Relaxed crystal structures

Ag2MgSiS4 (Pc), relaxed in r2SCAN:
{"group": "Pc", "cell": {"a": 6.515, "b": 6.721, "c": 10.226, "beta": 129.23}, "sites": [["Ag", "2a", 0, 0.1498, 0], ["Ag", "2a", 0.232, 0.3186, 0.7477], ["Mg", "2a", 0.7379, 0.3171, 0.2402], ["Si", "2a", 0.4954, 0.1818, 0.4941], ["S", "2a", 0.1621, 0.1921, 0.4872], ["S", "2a", 0.3953, 0.3215, 0.2732], ["S", "2a", 0.6081, 0.1178, -0.0005], ["S", "2a", 0.817, 0.3318, 0.7172]]}
